Relaxed point defects in Cd2ZnTe2Se (Cmc21)

Each is one defect in a periodic cell, named by the atoms that it adds and removes. Nearby atoms may have rearranged, and its site needn't be the most stable one. Unless it was free, the lattice is the bulk crystal's, which may come from another functional.

Cd in place of one Te atom (Cd17Se8Te15Zn8, charge +2), loosely relaxed in r2SCAN:
48
Lattice="0 -7.6351 7.1929 0 -7.6351 -7.1929 13.3717 0 0" pbc="T T T"
Zn 13.03 -4.714 -3.933
Zn 6.757 -8.736 -3.833
Cd 2.135 -9.337 -3.677
Cd 11.23 -9.018 -3.68
Cd 4.934 -5.019 -3.679
Cd 8.841 -5.186 -3.603
Cd 2.132 -6.275 -3.293
Te 4.656 -10.065 -2.837
Te 8.776 -10.098 -2.837
Te 11.363 -6.315 -2.817
Se 13.327 -10.339 -2.66
Se 6.743 -6.577 -2.643
Zn 6.7 -14.168 -0.176
Zn 13.311 -10.307 -0.186
Zn 13.345 -2.679 -0.173
Cd 2.081 -13.902 -0.137
Zn 6.705 -6.568 -0.15
Cd 11.23 -13.934 -0.027
Cd 4.639 -10.112 -0.002
Cd 8.777 -10.12 -0.012
Cd 11.246 -6.308 0.028
Cd 8.767 -2.497 -0.047
Cd 4.589 -2.414 0.01
Cd 2.096 -6.268 0.484
Te 2.099 -9.022 0.644
Te 4.558 -12.844 0.75
Te 4.612 -5.157 0.689
Te 11.256 -1.379 0.712
Te 2.068 -1.323 0.745
Te 8.764 -12.828 0.771
Te 11.261 -9.016 0.781
Te 8.76 -5.199 0.754
Se 13.369 -12.542 0.885
Se 13.32 -4.874 0.936
Se 6.699 -1.095 0.91
Se 6.689 -8.746 0.955
Zn 6.686 -8.725 3.432
Zn 13.294 -4.911 3.435
Cd 2.089 -8.965 3.487
Cd 11.265 -8.985 3.609
Cd 4.636 -5.152 3.551
Cd 8.768 -5.184 3.577
Te 8.767 -10.1 4.334
Te 2.095 -6.239 4.261
Te 4.549 -10.049 4.368
Te 11.269 -6.274 4.355
Se 0.057 -10.362 4.523
Se 6.67 -6.537 4.542

Cd in place of one Te atom (Cd17Se8Te15Zn8, charge -2), relaxed in r2SCAN:
48
Lattice="0 -7.6351 7.1929 0 -7.6351 -7.1929 13.3717 0 0" pbc="T T T"
Zn 13.187 -4.958 -3.972
Cd 2.537 -8.485 -3.855
Zn 6.751 -8.878 -3.664
Cd 11.384 -8.92 -3.598
Cd 8.611 -5.126 -3.585
Cd 4.272 -6.211 -3.388
Te 11.074 -6.209 -2.86
Te 8.896 -10.152 -2.832
Se 0.257 -10.078 -2.766
Te 4.65 -10.167 -2.726
Cd 1.603 -6.069 -2.697
Se 6.751 -6.679 -2.527
Zn 0.082 -10.213 -0.299
Cd 2.427 -6.012 -0.184
Zn 13.34 -2.742 -0.243
Zn 6.589 -14.171 -0.08
Cd 2.076 -13.891 -0.051
Cd 11.222 -13.88 -0.064
Zn 6.747 -6.576 -0.058
Cd 4.636 -2.49 -0.119
Cd 8.788 -10.078 0.004
Cd 11.387 -6.21 -0.024
Cd 8.78 -2.464 0.035
Cd 4.525 -10.157 0.11
Te 2.106 -1.394 0.581
Se 13.308 -12.44 0.743
Te 11.298 -8.96 0.72
Te 11.288 -1.328 0.748
Te 8.719 -12.806 0.768
Te 2.109 -8.86 0.761
Te 8.855 -5.204 0.793
Te 4.53 -12.866 0.934
Se 6.679 -8.787 1.014
Te 4.834 -5.099 0.98
Se 0.068 -4.861 0.975
Se 6.681 -1.12 1.013
Zn 0.023 -4.682 3.423
Zn 6.55 -8.885 3.513
Cd 2.128 -9.053 3.593
Cd 11.283 -8.894 3.56
Cd 8.721 -5.249 3.628
Cd 4.595 -5.228 3.776
Te 4.542 -10.409 4.282
Te 2.037 -6.262 4.31
Te 11.31 -6.157 4.315
Te 8.78 -10.046 4.383
Se 13.29 -10.341 4.461
Se 6.666 -6.66 4.626

Cd in place of one Te atom (Cd17Se8Te15Zn8, charge -4), relaxed in r2SCAN:
48
Lattice="0 -7.6351 7.1929 0 -7.6351 -7.1929 13.3717 0 0" pbc="T T T"
Cd 2.112 -6.217 -3.849
Zn 6.666 -8.764 -3.748
Zn 0.172 -4.724 -3.701
Cd 11.369 -8.872 -3.613
Cd 8.86 -5.236 -3.603
Cd 2.08 -8.775 -3.216
Te 8.841 -10.018 -2.863
Cd 4.445 -5.335 -2.93
Te 4.657 -10.158 -2.791
Te 11.367 -6.172 -2.83
Se 13.313 -10.43 -2.721
Se 6.854 -6.612 -2.583
Cd 2.115 -6.352 -1.089
Zn 0.013 -10.355 -0.259
Zn 6.563 -14.139 -0.176
Zn 0.068 -2.799 -0.152
Cd 11.21 -13.892 -0.143
Zn 6.682 -6.533 -0.11
Cd 4.486 -10.222 0.048
Cd 8.756 -10.101 -0.02
Cd 11.337 -6.223 0.001
Cd 4.549 -2.589 -0.023
Cd 8.783 -2.418 0.006
Cd 2.033 -13.959 0.236
Te 8.726 -12.833 0.74
Te 11.249 -8.979 0.7
Te 2.046 -8.923 0.725
Te 8.802 -5.16 0.746
Te 11.305 -1.353 0.74
Se 13.183 -12.488 0.831
Te 4.531 -5.312 0.785
Te 2.107 -1.501 0.806
Te 4.602 -12.864 0.941
Se 6.666 -8.765 0.941
Se 0.139 -5.03 0.861
Se 6.655 -1.117 0.943
Zn 0.057 -4.959 3.318
Zn 6.689 -8.714 3.415
Cd 11.195 -8.965 3.521
Cd 2.111 -8.976 3.554
Cd 4.602 -5.209 3.59
Cd 8.761 -5.084 3.572
Te 11.241 -6.253 4.232
Te 8.753 -10.114 4.348
Te 4.647 -10.012 4.35
Se 6.755 -6.533 4.541
Te 2.092 -6.259 4.485
Se 13.282 -10.166 4.571

Cd in place of one Te atom (Cd17Se8Te15Zn8, charge -3, atomic moments summing to 0.5 μB), relaxed in r2SCAN:
48
Lattice="0 -7.6351 7.1929 0 -7.6351 -7.1929 13.3717 0 0" pbc="T T T"
Zn 0.03 -4.752 -3.975
Cd 11.294 -8.89 -3.667
Zn 6.629 -8.75 -3.681
Cd 2.063 -6.114 -3.704
Cd 8.815 -5.23 -3.586
Cd 1.976 -8.757 -3.218
Te 11.351 -6.188 -2.888
Cd 4.429 -5.135 -2.873
Se 13.261 -10.435 -2.78
Te 4.59 -10.131 -2.754
Te 8.797 -10.026 -2.841
Se 6.773 -6.561 -2.569
Cd 2.597 -6.673 -1.027
Zn 13.344 -10.34 -0.325
Cd 11.159 -13.957 -0.184
Zn 0.067 -2.809 -0.169
Zn 6.558 -14.144 -0.094
Zn 6.711 -6.527 -0.09
Cd 8.754 -10.091 -0.001
Cd 11.398 -6.211 -0.045
Cd 8.745 -2.452 0.003
Cd 2.033 -13.941 0.1
Cd 4.507 -10.27 0.088
Cd 4.525 -2.507 0.077
Se 13.17 -12.516 0.708
Te 11.261 -8.97 0.679
Te 8.848 -5.186 0.742
Te 11.281 -1.393 0.698
Te 8.729 -12.827 0.754
Te 2.037 -9.008 0.756
Te 4.603 -5.249 0.846
Se 0.236 -5.055 0.775
Te 2.052 -1.42 0.86
Te 4.542 -12.913 1.033
Se 6.651 -8.765 0.965
Se 6.664 -1.113 1.003
Zn 0.069 -4.955 3.226
Zn 6.727 -8.684 3.437
Cd 11.23 -8.975 3.518
Cd 2.082 -8.979 3.589
Cd 8.781 -5.094 3.569
Cd 4.659 -5.186 3.656
Te 11.274 -6.254 4.197
Te 8.769 -10.107 4.346
Te 4.643 -9.897 4.439
Te 2.103 -6.239 4.405
Se 13.297 -10.268 4.524
Se 6.785 -6.52 4.604

Zn in place of one Se atom (Cd16Se7Te16Zn9, charge +2), relaxed in r2SCAN:
48
Lattice="0 -7.6351 7.1929 0 -7.6351 -7.1929 13.3717 0 0" pbc="T T T"
Zn 6.688 -8.711 -3.78
Cd 2.142 -8.973 -3.605
Cd 11.221 -8.988 -3.61
Cd 4.61 -5.13 -3.537
Cd 8.715 -5.125 -3.536
Zn 13.3 -4.961 -3.331
Te 4.611 -10.074 -2.859
Te 2.094 -6.263 -2.865
Te 8.756 -10.07 -2.84
Te 11.184 -6.301 -2.752
Se 13.366 -10.312 -2.741
Se 6.667 -6.543 -2.635
Zn 13.361 -9.929 -0.391
Cd 2.596 -14.238 -0.237
Zn 6.695 -14.185 -0.158
Zn 6.69 -6.55 -0.164
Cd 11.093 -14.022 -0.077
Cd 4.623 -10.087 -0.062
Zn 13.346 -2.733 -0.131
Cd 8.695 -10.116 -0.044
Cd 2.093 -6.307 -0.014
Cd 4.636 -2.535 0.007
Cd 8.764 -2.471 0.012
Cd 11.229 -6.269 0.093
Te 4.59 -5.241 0.741
Te 4.665 -12.776 0.82
Te 8.755 -12.804 0.823
Te 2.098 -9.066 0.774
Te 11.233 -9.073 0.814
Te 8.748 -5.186 0.789
Te 2.102 -1.469 0.78
Te 11.281 -1.379 0.781
Se 13.37 -4.941 0.95
Se 6.68 -1.099 0.942
Se 6.67 -8.73 0.956
Zn 12.539 -11.972 1.315
Zn 6.682 -8.707 3.432
Zn 13.363 -4.919 3.424
Cd 2.119 -9.008 3.603
Cd 4.634 -5.148 3.553
Cd 8.734 -5.147 3.606
Cd 11.24 -8.958 3.68
Te 2.104 -6.256 4.275
Te 11.273 -6.221 4.349
Te 4.605 -10.053 4.371
Te 8.757 -10.051 4.377
Se 13.36 -10.302 4.58
Se 6.678 -6.529 4.567

Zn in place of one Se atom (Cd16Se7Te16Zn9, charge +4), loosely relaxed in r2SCAN:
48
Lattice="0 -7.6351 7.1929 0 -7.6351 -7.1929 13.3717 0 0" pbc="T T T"
Zn 6.686 -8.754 -3.843
Cd 2.223 -8.992 -3.626
Cd 11.34 -8.994 -3.624
Cd 4.631 -5.136 -3.565
Cd 8.724 -5.301 -3.345
Te 8.826 -10.087 -3.031
Zn 0.049 -4.96 -3.021
Te 4.672 -10.123 -2.893
Se 0.079 -10.321 -2.766
Te 2.18 -6.305 -2.833
Te 11.275 -6.32 -2.751
Se 6.629 -6.623 -2.647
Zn 0.103 -9.87 -0.447
Cd 2.643 -14.267 -0.25
Zn 6.499 -14.31 -0.268
Cd 8.623 -10.031 -0.333
Cd 10.866 -14.236 -0.241
Zn 6.649 -6.632 -0.192
Cd 4.643 -10.126 -0.124
Zn 0.127 -2.746 -0.128
Cd 2.198 -6.349 0.012
Cd 4.717 -2.577 -0.021
Cd 11.285 -6.137 0.093
Cd 8.889 -2.579 0.176
Te 4.657 -5.251 0.749
Te 8.74 -5.29 0.732
Te 4.696 -12.79 0.803
Te 2.168 -9.092 0.783
Te 11.301 -9.081 0.76
Te 2.216 -1.489 0.777
Te 11.384 -1.444 0.765
Te 8.792 -12.769 0.868
Se 6.7 -8.794 0.926
Se 6.787 -1.13 0.878
Se 0.094 -4.958 0.952
Zn 9.922 -10.823 2.112
Zn 6.7 -8.732 3.383
Zn 0.124 -4.914 3.42
Cd 4.677 -5.178 3.539
Cd 8.757 -5.187 3.534
Cd 2.234 -9.012 3.594
Cd 11.464 -8.824 3.726
Te 2.171 -6.279 4.272
Te 11.316 -6.138 4.297
Te 4.697 -10.089 4.359
Te 8.859 -10.052 4.357
Se 6.741 -6.567 4.526
Se 0.099 -10.274 4.602

Zn in place of one Se atom (Cd16Se7Te16Zn9, charge -4), relaxed in r2SCAN:
48
Lattice="0 -7.6351 7.1929 0 -7.6351 -7.1929 13.3717 0 0" pbc="T T T"
Zn 0.335 -4.825 -4.06
Cd 2.156 -8.91 -3.739
Zn 6.687 -8.774 -3.727
Cd 4.614 -5.186 -3.667
Cd 8.905 -5.233 -3.727
Cd 11.261 -8.875 -3.641
Se 0.038 -10.275 -2.876
Te 4.598 -10.094 -2.773
Te 8.79 -10.093 -2.797
Te 11.388 -6.196 -2.825
Se 6.745 -6.532 -2.671
Te 2.201 -6.275 -2.671
Zn 0.318 -10.877 -0.436
Zn 6.687 -6.603 -0.177
Zn 6.541 -14.083 -0.053
Zn 0.098 -2.654 -0.081
Cd 8.663 -2.5 -0.061
Cd 11.73 -14.056 0.044
Cd 11.186 -6.267 -0.022
Cd 4.502 -2.485 0.044
Cd 4.523 -10.183 0.111
Cd 8.868 -10.182 0.089
Cd 2.176 -6.317 0.135
Cd 1.098 -13.309 0.588
Te 8.764 -12.954 0.65
Te 4.346 -12.918 0.736
Te 11.319 -8.949 0.698
Te 11.17 -1.563 0.744
Te 2.138 -1.171 0.674
Te 2.073 -8.997 0.821
Te 4.672 -5.193 0.833
Te 8.678 -5.178 0.786
Se 6.689 -8.803 0.944
Se 0.022 -4.933 0.891
Se 6.633 -1.105 0.972
Zn 12.287 -11.862 1.281
Zn 0.054 -4.912 3.349
Cd 11.387 -9.022 3.517
Zn 6.686 -8.752 3.45
Cd 8.79 -5.208 3.631
Cd 2.069 -8.849 3.653
Cd 4.497 -5.221 3.669
Te 8.804 -10.112 4.303
Te 11.291 -6.287 4.296
Te 4.602 -10.093 4.374
Te 2.042 -6.192 4.542
Se 6.658 -6.556 4.574
Se 0.074 -10.319 4.651

Zn in place of one Se atom (Cd16Se7Te16Zn9, charge +1, atomic moments summing to 0.5 μB), relaxed in r2SCAN:
48
Lattice="0 -7.6351 7.1929 0 -7.6351 -7.1929 13.3717 0 0" pbc="T T T"
Zn 6.683 -8.733 -3.748
Cd 2.143 -8.924 -3.572
Cd 11.196 -8.912 -3.634
Cd 8.769 -5.162 -3.563
Cd 4.58 -5.156 -3.525
Zn 13.323 -4.861 -3.514
Se 13.34 -10.295 -2.812
Te 4.596 -10.076 -2.818
Te 8.762 -10.066 -2.808
Te 2.075 -6.236 -2.794
Te 11.237 -6.257 -2.72
Se 6.676 -6.537 -2.642
Zn 13.241 -10.225 -0.43
Cd 2.488 -14.171 -0.222
Cd 11.308 -13.785 -0.165
Zn 6.686 -6.537 -0.165
Zn 6.696 -14.192 -0.137
Zn 13.309 -2.684 -0.059
Cd 4.569 -10.071 -0.003
Cd 8.71 -10.137 0.015
Cd 2.055 -6.367 0.032
Cd 4.613 -2.529 0.004
Cd 8.809 -2.424 0.009
Cd 11.219 -6.313 0.105
Te 4.641 -12.787 0.822
Te 8.795 -12.847 0.792
Te 1.977 -9.159 0.758
Te 11.243 -9.087 0.813
Te 4.563 -5.248 0.755
Te 8.742 -5.154 0.777
Te 2.101 -1.427 0.805
Te 11.281 -1.224 0.753
Se 13.35 -4.931 0.942
Se 6.659 -8.725 0.963
Se 6.673 -1.117 0.96
Zn 12.996 -12.202 1.266
Zn 6.681 -8.719 3.444
Zn 13.316 -4.906 3.399
Cd 2.075 -9.016 3.603
Cd 4.619 -5.15 3.574
Cd 8.715 -5.128 3.596
Cd 11.262 -9.018 3.668
Te 11.236 -6.254 4.257
Te 2.074 -6.247 4.265
Te 4.586 -10.056 4.369
Te 8.752 -10.073 4.373
Se 6.67 -6.533 4.576
Se 13.365 -10.274 4.68

Zn in place of one Se atom (Cd16Se7Te16Zn9, charge +3, atomic moments summing to 0.5 μB), loosely relaxed in r2SCAN:
48
Lattice="0 -7.6351 7.1929 0 -7.6351 -7.1929 13.3717 0 0" pbc="T T T"
Zn 6.69 -8.754 -3.83
Cd 11.26 -8.995 -3.641
Cd 2.202 -8.905 -3.626
Cd 4.552 -5.107 -3.557
Cd 8.618 -5.237 -3.426
Zn 13.225 -4.85 -3.25
Te 4.633 -10.095 -2.892
Te 8.783 -10.06 -2.89
Te 2.025 -6.198 -2.888
Se 0.055 -10.269 -2.794
Se 6.567 -6.602 -2.652
Te 11.172 -6.327 -2.695
Zn 0.085 -9.795 -0.474
Cd 2.698 -14.261 -0.271
Cd 10.843 -14.283 -0.278
Zn 6.678 -14.235 -0.179
Zn 6.681 -6.604 -0.187
Cd 4.664 -10.109 -0.111
Cd 8.707 -10.069 -0.125
Zn 0.068 -2.745 -0.111
Cd 8.806 -2.577 -0.061
Cd 2.167 -6.29 -0.032
Cd 4.689 -2.529 -0.008
Cd 11.278 -6.308 0.188
Te 2.175 -9.042 0.748
Te 8.759 -5.262 0.732
Te 4.649 -5.225 0.735
Te 4.733 -12.777 0.811
Te 11.298 -9.178 0.797
Te 2.169 -1.462 0.774
Te 11.302 -1.484 0.763
Te 8.82 -12.771 0.86
Se 6.699 -8.762 0.942
Se 6.776 -1.132 0.896
Se 0.054 -4.959 0.958
Zn 11.019 -11.654 2.309
Zn 6.748 -8.715 3.404
Zn 0.091 -4.888 3.429
Cd 4.678 -5.167 3.541
Cd 8.716 -5.118 3.529
Cd 2.209 -8.988 3.571
Cd 11.37 -8.852 3.68
Te 8.879 -10.093 4.278
Te 2.156 -6.254 4.268
Te 11.283 -6.137 4.266
Te 4.685 -10.044 4.361
Se 0.069 -10.213 4.623
Se 6.742 -6.546 4.559

Zn in place of one Se atom (Cd16Se7Te16Zn9, charge -3, atomic moments summing to 0.5 μB), loosely relaxed in r2SCAN:
48
Lattice="0 -7.6351 7.1929 0 -7.6351 -7.1929 13.3717 0 0" pbc="T T T"
Zn 0.289 -4.795 -3.926
Cd 2.145 -8.928 -3.708
Cd 11.248 -8.884 -3.665
Zn 6.688 -8.765 -3.737
Cd 8.897 -5.247 -3.688
Cd 4.622 -5.176 -3.634
Se 0.015 -10.309 -2.883
Te 4.596 -10.083 -2.778
Te 8.79 -10.098 -2.808
Te 11.389 -6.229 -2.785
Se 6.734 -6.538 -2.655
Te 2.18 -6.266 -2.699
Se 0.078 -2.674 -2.503
Zn 0.456 -10.856 -0.497
Zn 6.687 -6.544 -0.16
Zn 6.502 -14.146 -0.096
Cd 11.481 -13.855 -0.082
Cd 11.273 -6.5 0.019
Zn 0.048 -2.623 -0.039
Cd 8.724 -2.525 -0.017
Cd 4.442 -2.397 0.04
Cd 4.558 -10.155 0.104
Cd 8.822 -10.192 0.068
Cd 2.169 -6.266 0.113
Cd 1.295 -13.184 0.535
Te 8.656 -12.938 0.687
Te 11.414 -9.272 0.745
Te 11.185 -1.393 0.712
Te 2.054 -1.085 0.706
Te 4.364 -12.89 0.763
Te 2.09 -8.965 0.791
Te 8.782 -5.24 0.766
Te 4.656 -5.128 0.811
Se 13.363 -4.931 0.883
Se 6.701 -8.761 0.951
Se 6.636 -1.133 0.961
Zn 12.436 -11.973 1.286
Zn 0.061 -4.951 3.336
Zn 6.686 -8.753 3.455
Cd 11.354 -9.078 3.578
Cd 2.068 -8.869 3.63
Cd 4.49 -5.202 3.645
Cd 8.766 -5.202 3.607
Te 11.275 -6.322 4.22
Te 8.785 -10.133 4.333
Te 4.588 -10.079 4.379
Te 2.045 -6.216 4.525
Se 6.641 -6.549 4.563

Zn in place of one Te atom (Cd16Se8Te15Zn9, charge +2), relaxed in r2SCAN:
48
Lattice="0 -7.6351 7.1929 0 -7.6351 -7.1929 13.3717 0 0" pbc="T T T"
Zn 13.055 -4.715 -3.867
Zn 6.745 -8.731 -3.808
Cd 2.136 -9.578 -3.726
Cd 11.244 -9.001 -3.664
Cd 8.826 -5.19 -3.596
Cd 4.917 -5.003 -3.64
Te 4.671 -10.077 -2.8
Te 8.782 -10.075 -2.818
Te 11.348 -6.303 -2.794
Se 13.3 -10.377 -2.634
Se 6.728 -6.57 -2.621
Zn 2.094 -5.316 -2.599
Zn 6.69 -14.174 -0.156
Zn 13.336 -10.334 -0.154
Zn 6.72 -6.57 -0.136
Zn 13.361 -2.696 -0.136
Cd 2.081 -13.893 0.005
Cd 11.239 -13.926 0
Cd 4.628 -10.121 0.039
Cd 8.779 -10.112 0.008
Cd 11.242 -6.301 0.045
Cd 8.772 -2.491 -0.005
Cd 4.593 -2.417 0.023
Cd 2.118 -6.245 0.302
Te 2.096 -8.994 0.653
Te 4.629 -5.159 0.731
Te 11.269 -1.375 0.732
Te 4.565 -12.847 0.805
Te 8.763 -12.827 0.777
Te 11.274 -9.016 0.779
Te 8.765 -5.194 0.783
Te 2.076 -1.342 0.772
Se 13.358 -12.539 0.947
Se 6.696 -1.097 0.934
Se 6.691 -8.748 0.973
Se 13.339 -4.899 0.958
Zn 6.704 -8.728 3.448
Cd 2.077 -8.906 3.486
Zn 13.32 -4.96 3.466
Cd 11.221 -8.978 3.601
Cd 4.625 -5.179 3.593
Cd 8.77 -5.16 3.61
Te 8.752 -10.114 4.37
Te 4.542 -10.018 4.382
Te 11.258 -6.281 4.378
Te 2.096 -6.232 4.371
Se 0.04 -10.31 4.548
Se 6.685 -6.543 4.562

Zn in place of one Te atom (Cd16Se8Te15Zn9, charge +4), relaxed in r2SCAN:
48
Lattice="0 -7.6351 7.1929 0 -7.6351 -7.1929 13.3717 0 0" pbc="T T T"
Zn 12.96 -4.754 -3.962
Zn 6.788 -8.757 -3.826
Cd 5.105 -5.01 -3.774
Cd 11.209 -9.015 -3.679
Cd 2.164 -9.862 -3.59
Cd 8.868 -5.314 -3.637
Te 4.74 -10.17 -2.85
Te 8.782 -10.118 -2.823
Te 11.37 -6.345 -2.781
Se 13.233 -10.436 -2.661
Se 6.753 -6.624 -2.634
Zn 2.235 -2.629 -1.531
Zn 6.718 -14.204 -0.202
Zn 13.286 -10.422 -0.19
Zn 6.743 -6.633 -0.17
Cd 2.089 -13.965 -0.036
Cd 11.229 -13.931 -0.024
Cd 4.655 -10.213 -0.014
Cd 8.777 -10.182 -0.013
Cd 11.188 -6.397 0.046
Zn 13.154 -2.791 -0.039
Cd 8.762 -2.572 -0.019
Cd 4.758 -2.522 0.171
Te 2.098 -9.067 0.457
Cd 2.076 -6.304 0.522
Te 4.57 -12.923 0.738
Te 4.609 -5.259 0.678
Te 11.195 -1.367 0.73
Te 8.76 -12.872 0.76
Te 11.27 -9.1 0.783
Te 8.745 -5.251 0.773
Te 2.065 -1.442 0.805
Se 0.005 -12.612 0.898
Se 6.682 -8.809 0.934
Se 6.76 -1.099 0.929
Se 13.27 -4.984 0.97
Cd 2.033 -8.813 3.189
Zn 6.965 -8.63 3.328
Cd 4.649 -5.258 3.532
Zn 13.238 -5.002 3.454
Cd 11.076 -8.941 3.558
Cd 8.755 -5.165 3.579
Te 2.073 -6.259 4.325
Te 8.72 -10.234 4.361
Te 4.474 -10.1 4.404
Te 11.212 -6.318 4.376
Se 6.694 -6.583 4.534
Se 0.079 -10.406 4.55

Zn in place of one Te atom (Cd16Se8Te15Zn9, charge -2), relaxed in r2SCAN:
48
Lattice="0 -7.6351 7.1929 0 -7.6351 -7.1929 13.3717 0 0" pbc="T T T"
Zn 0.029 -4.965 -3.935
Cd 2.55 -8.396 -3.751
Cd 11.385 -8.902 -3.571
Zn 6.755 -8.836 -3.649
Cd 8.69 -5.149 -3.557
Cd 4.24 -6.117 -3.477
Te 11.19 -6.181 -2.852
Te 8.894 -10.129 -2.815
Te 4.659 -10.153 -2.738
Se 0.271 -10.048 -2.744
Zn 1.683 -5.994 -2.681
Se 6.719 -6.621 -2.55
Zn 0.082 -10.211 -0.278
Cd 2.276 -6.12 -0.253
Zn 13.341 -2.705 -0.207
Zn 6.596 -14.172 -0.081
Cd 2.061 -13.874 -0.051
Zn 6.702 -6.544 -0.073
Cd 4.592 -2.492 -0.07
Cd 11.222 -13.864 -0.044
Cd 8.791 -10.07 0.025
Cd 11.347 -6.199 -0.015
Cd 8.769 -2.451 0.037
Cd 4.544 -10.129 0.095
Te 11.301 -8.946 0.743
Te 2.091 -1.349 0.674
Te 8.716 -12.801 0.787
Se 13.309 -12.435 0.764
Te 2.114 -8.888 0.799
Te 8.812 -5.187 0.803
Te 11.271 -1.315 0.77
Te 4.534 -12.845 0.893
Te 4.709 -5.152 0.919
Se 6.678 -8.762 1.016
Se 0.034 -4.843 0.981
Se 6.662 -1.117 1.018
Zn 0.043 -4.654 3.422
Zn 6.543 -8.889 3.518
Cd 2.117 -9.038 3.632
Cd 11.29 -8.872 3.587
Cd 8.719 -5.232 3.64
Cd 4.593 -5.217 3.722
Te 4.522 -10.413 4.316
Te 2.039 -6.244 4.318
Te 11.314 -6.125 4.33
Te 8.778 -10.045 4.386
Se 13.294 -10.319 4.501
Se 6.654 -6.651 4.621

Zn in place of one Te atom (Cd16Se8Te15Zn9, charge -4), relaxed in r2SCAN:
48
Lattice="0 -7.6351 7.1929 0 -7.6351 -7.1929 13.3717 0 0" pbc="T T T"
Zn 0.357 -4.683 -3.901
Zn 6.643 -8.758 -3.681
Cd 11.334 -8.856 -3.572
Cd 8.869 -5.271 -3.506
Cd 1.965 -8.679 -3.402
Zn 1.901 -6.224 -3.236
Cd 4.278 -5.435 -3.066
Te 11.436 -6.143 -2.871
Te 4.56 -10.07 -2.785
Te 8.81 -10.032 -2.827
Se 13.3 -10.415 -2.698
Se 6.773 -6.577 -2.574
Cd 2.274 -6.321 -0.706
Zn 0.023 -10.357 -0.247
Zn 0.068 -2.779 -0.177
Zn 6.571 -14.145 -0.103
Cd 11.192 -13.932 -0.078
Zn 6.72 -6.551 -0.105
Cd 11.392 -6.237 -0.055
Cd 4.515 -10.254 0.049
Cd 8.767 -10.111 0.015
Cd 4.589 -2.539 -0.025
Cd 8.787 -2.455 0.023
Cd 2.068 -13.962 0.084
Te 11.271 -8.987 0.723
Te 8.726 -12.827 0.81
Se 13.258 -12.537 0.796
Te 2.071 -8.987 0.775
Te 8.853 -5.2 0.762
Te 2.116 -1.447 0.765
Te 11.303 -1.382 0.77
Te 4.657 -5.232 0.877
Se 0.133 -4.984 0.894
Te 4.553 -12.901 0.975
Se 6.663 -8.776 0.973
Se 6.685 -1.121 0.99
Zn 13.37 -4.928 3.341
Zn 6.674 -8.734 3.465
Cd 2.128 -8.988 3.607
Cd 11.201 -8.944 3.555
Cd 8.733 -5.102 3.59
Cd 4.641 -5.128 3.683
Te 4.642 -10.089 4.35
Te 11.222 -6.239 4.292
Te 8.76 -10.117 4.37
Te 2.096 -6.236 4.394
Se 13.287 -10.192 4.54
Se 6.736 -6.546 4.599

Zn in place of one Te atom (Cd16Se8Te15Zn9, charge +1, atomic moments summing to 0.5 μB), loosely relaxed in r2SCAN:
48
Lattice="0 -7.6351 7.1929 0 -7.6351 -7.1929 13.3717 0 0" pbc="T T T"
Zn 6.749 -8.679 -3.796
Zn 13.045 -4.704 -3.844
Cd 2.14 -9.503 -3.72
Cd 4.58 -5.16 -3.669
Cd 11.264 -8.981 -3.622
Cd 8.789 -5.157 -3.588
Te 4.676 -10.062 -2.822
Te 8.787 -10.056 -2.819
Te 11.318 -6.274 -2.767
Se 6.681 -6.507 -2.663
Se 13.329 -10.338 -2.582
Zn 2.239 -5.765 -2.579
Zn 6.703 -14.175 -0.193
Zn 6.662 -6.531 -0.177
Zn 0.012 -10.315 -0.087
Zn 13.365 -2.719 -0.107
Cd 2.142 -13.877 0.019
Cd 11.249 -13.911 0.029
Cd 4.615 -10.076 0.018
Cd 8.79 -10.1 0.008
Cd 1.921 -6.284 -0.014
Cd 4.625 -2.495 -0.01
Cd 8.784 -2.463 -0.005
Cd 11.235 -6.264 0.084
Te 4.629 -12.802 0.721
Te 4.517 -5.226 0.711
Te 8.766 -12.816 0.778
Te 2.11 -8.988 0.752
Te 11.283 -9 0.799
Te 8.73 -5.173 0.766
Te 11.285 -1.36 0.763
Te 2.103 -1.347 0.757
Se 6.706 -8.721 0.942
Se 6.692 -1.092 0.93
Se 0.007 -12.548 0.972
Se 13.296 -4.877 1.044
Zn 6.74 -8.712 3.421
Zn 13.306 -4.925 3.516
Cd 11.306 -8.975 3.627
Cd 2.178 -8.926 3.576
Cd 4.593 -5.175 3.553
Cd 8.77 -5.138 3.592
Te 4.644 -10.057 4.353
Te 8.809 -10.075 4.365
Te 11.244 -6.267 4.404
Te 2.079 -6.22 4.387
Se 6.687 -6.519 4.526
Se 0.089 -10.328 4.58

Zn in place of one Te atom (Cd16Se8Te15Zn9, charge +3, atomic moments summing to 0.5 μB), loosely relaxed in r2SCAN:
48
Lattice="0 -7.6351 7.1929 0 -7.6351 -7.1929 13.3717 0 0" pbc="T T T"
Zn 12.907 -4.72 -3.978
Cd 2.136 -9.739 -3.794
Zn 6.76 -8.793 -3.79
Cd 5.167 -4.994 -3.791
Cd 11.214 -9.051 -3.674
Cd 8.873 -5.292 -3.602
Te 8.778 -10.151 -2.814
Te 4.662 -10.114 -2.831
Te 11.368 -6.363 -2.78
Se 13.287 -10.401 -2.665
Se 6.768 -6.637 -2.611
Zn 2.315 -3.676 -1.441
Zn 6.693 -14.16 -0.178
Zn 13.364 -10.322 -0.193
Zn 6.739 -6.612 -0.133
Zn 13.179 -2.761 -0.113
Cd 2.069 -14.001 -0.006
Cd 11.236 -13.887 -0.038
Cd 8.761 -10.153 0.003
Cd 4.547 -10.122 -0.001
Cd 8.778 -2.528 -0.024
Cd 11.198 -6.376 0.062
Cd 2.085 -6.065 0.108
Cd 4.786 -2.487 0.102
Te 2.074 -8.861 0.532
Te 4.54 -12.866 0.734
Te 2.095 -1.52 0.656
Te 11.219 -1.331 0.726
Te 8.759 -12.847 0.779
Te 11.266 -9.085 0.777
Te 4.672 -5.216 0.778
Te 8.755 -5.219 0.78
Se 0.013 -12.548 0.886
Se 6.653 -8.806 0.952
Se 13.24 -4.936 0.994
Se 6.768 -1.065 0.952
Cd 2.032 -8.847 3.326
Zn 6.799 -8.729 3.391
Zn 13.279 -4.984 3.478
Cd 11.189 -9.01 3.581
Cd 4.609 -5.221 3.634
Cd 8.752 -5.222 3.596
Te 8.738 -10.198 4.353
Te 4.444 -10.131 4.397
Te 2.069 -6.256 4.366
Te 11.236 -6.339 4.36
Se 0.1 -10.409 4.526
Se 6.667 -6.608 4.553
